Relaxed structures: Pt(111) on K-ended KMgF3(001) (cubic perovskite structure)

The metal film is strained to fit the substrate, and the learned potential PET-MAD placed it. DFT then relaxed the substrate's upper half and the film's two nearest planes, with the rest of the film rigid.

The substrate's slab alone (45 F, 15 K and 15 Mg atoms), relaxed in r2SCAN+rVV10:
75
Lattice="3.9621 3.9621 0 -11.8864 7.9243 0 0 0 31.084" pbc="T T F"
F 0 1.981 5.501
F -5.943 3.962 5.5
F -1.981 3.962 5.5
F 1.981 3.962 5.5
F -7.924 5.943 5.501
F -3.962 5.943 5.501
F 0 5.943 5.501
F -9.905 7.924 5.5
F -5.943 7.924 5.5
F -7.924 9.905 5.501
Mg -1.981 1.981 5.614
Mg 1.981 1.981 5.614
Mg -5.943 5.943 5.614
Mg -1.981 5.943 5.614
Mg -5.943 9.905 5.614
K 0 0 7.5
F -1.981 1.981 7.549
F 1.981 1.981 7.549
K -3.962 3.962 7.5
K 0 3.962 7.5
F -5.943 5.943 7.549
F -1.981 5.943 7.549
K -7.924 7.924 7.5
K -3.962 7.924 7.5
F -5.943 9.905 7.549
Mg -1.981 1.981 9.528
F 0 1.981 9.528
Mg 1.981 1.981 9.528
F -5.943 3.962 9.528
F -1.981 3.962 9.528
F 1.981 3.962 9.528
F -7.924 5.943 9.528
Mg -5.943 5.943 9.528
F -3.962 5.943 9.528
Mg -1.981 5.943 9.528
F 0 5.943 9.528
F -9.905 7.924 9.528
F -5.943 7.924 9.528
F -7.924 9.905 9.528
Mg -5.943 9.905 9.528
K 0 0 11.509
F -1.981 1.981 11.509
F 1.981 1.981 11.509
K -3.962 3.962 11.509
K 0 3.962 11.509
F -5.943 5.943 11.509
F -1.981 5.943 11.509
K -7.924 7.924 11.509
K -3.962 7.924 11.509
F -5.943 9.905 11.509
Mg -1.981 1.981 13.509
F 0 1.981 13.48
Mg 1.981 1.981 13.509
F -5.943 3.962 13.48
F -1.981 3.962 13.48
F 1.981 3.962 13.48
F -7.924 5.943 13.48
Mg -5.943 5.943 13.509
F -3.962 5.943 13.48
Mg -1.981 5.943 13.509
F 0 5.943 13.48
F -9.905 7.924 13.48
F -5.943 7.924 13.48
F -7.924 9.905 13.48
Mg -5.943 9.905 13.509
K 0 0 15.407
K -3.962 3.962 15.407
K 0.001 3.962 15.407
K -7.924 7.924 15.407
K -3.962 7.924 15.407
F -1.981 1.981 15.475
F 1.981 1.981 15.475
F -5.943 5.943 15.475
F -1.981 5.943 15.475
F -5.943 9.905 15.475

The strained film alone (48 Pt atoms), relaxed in r2SCAN+rVV10:
48
Lattice="3.9621 3.9621 0 -11.8864 7.9243 0 0 0 31.084" pbc="T T F"
Pt -1.588 1.582 17.713
Pt 0.393 3.563 17.713
Pt -2.248 4.223 17.713
Pt -4.889 4.883 17.713
Pt -7.531 5.544 17.713
Pt -0.267 6.204 17.713
Pt -2.908 6.865 17.713
Pt -5.55 7.525 17.713
Pt -8.191 8.185 17.713
Pt -10.833 8.846 17.713
Pt -6.21 10.166 17.713
Pt -8.851 10.827 17.713
Pt -0.469 0.477 20.009
Pt 1.512 2.458 20.009
Pt -1.129 3.118 20.009
Pt -3.771 3.779 20.009
Pt -6.412 4.439 20.009
Pt 0.852 5.099 20.009
Pt -1.79 5.76 20.009
Pt -4.431 6.42 20.009
Pt -7.073 7.08 20.009
Pt -9.714 7.741 20.009
Pt -5.092 9.061 20.009
Pt -7.733 9.722 20.009
Pt -0.023 2.02 22.28
Pt -2.664 2.681 22.28
Pt 1.958 4.001 22.28
Pt -0.683 4.662 22.28
Pt -3.325 5.322 22.28
Pt -5.966 5.982 22.28
Pt -8.607 6.643 22.28
Pt -1.343 7.303 22.28
Pt -3.985 7.963 22.28
Pt -6.626 8.624 22.28
Pt -9.268 9.284 22.28
Pt -7.287 11.265 22.28
Pt -1.564 1.58 24.546
Pt 0.418 3.561 24.546
Pt -2.224 4.221 24.546
Pt -4.865 4.882 24.546
Pt -7.507 5.542 24.546
Pt -0.243 6.202 24.546
Pt -2.884 6.863 24.546
Pt -5.526 7.523 24.546
Pt -8.167 8.183 24.546
Pt -10.809 8.844 24.546
Pt -6.186 10.165 24.546
Pt -8.827 10.825 24.546
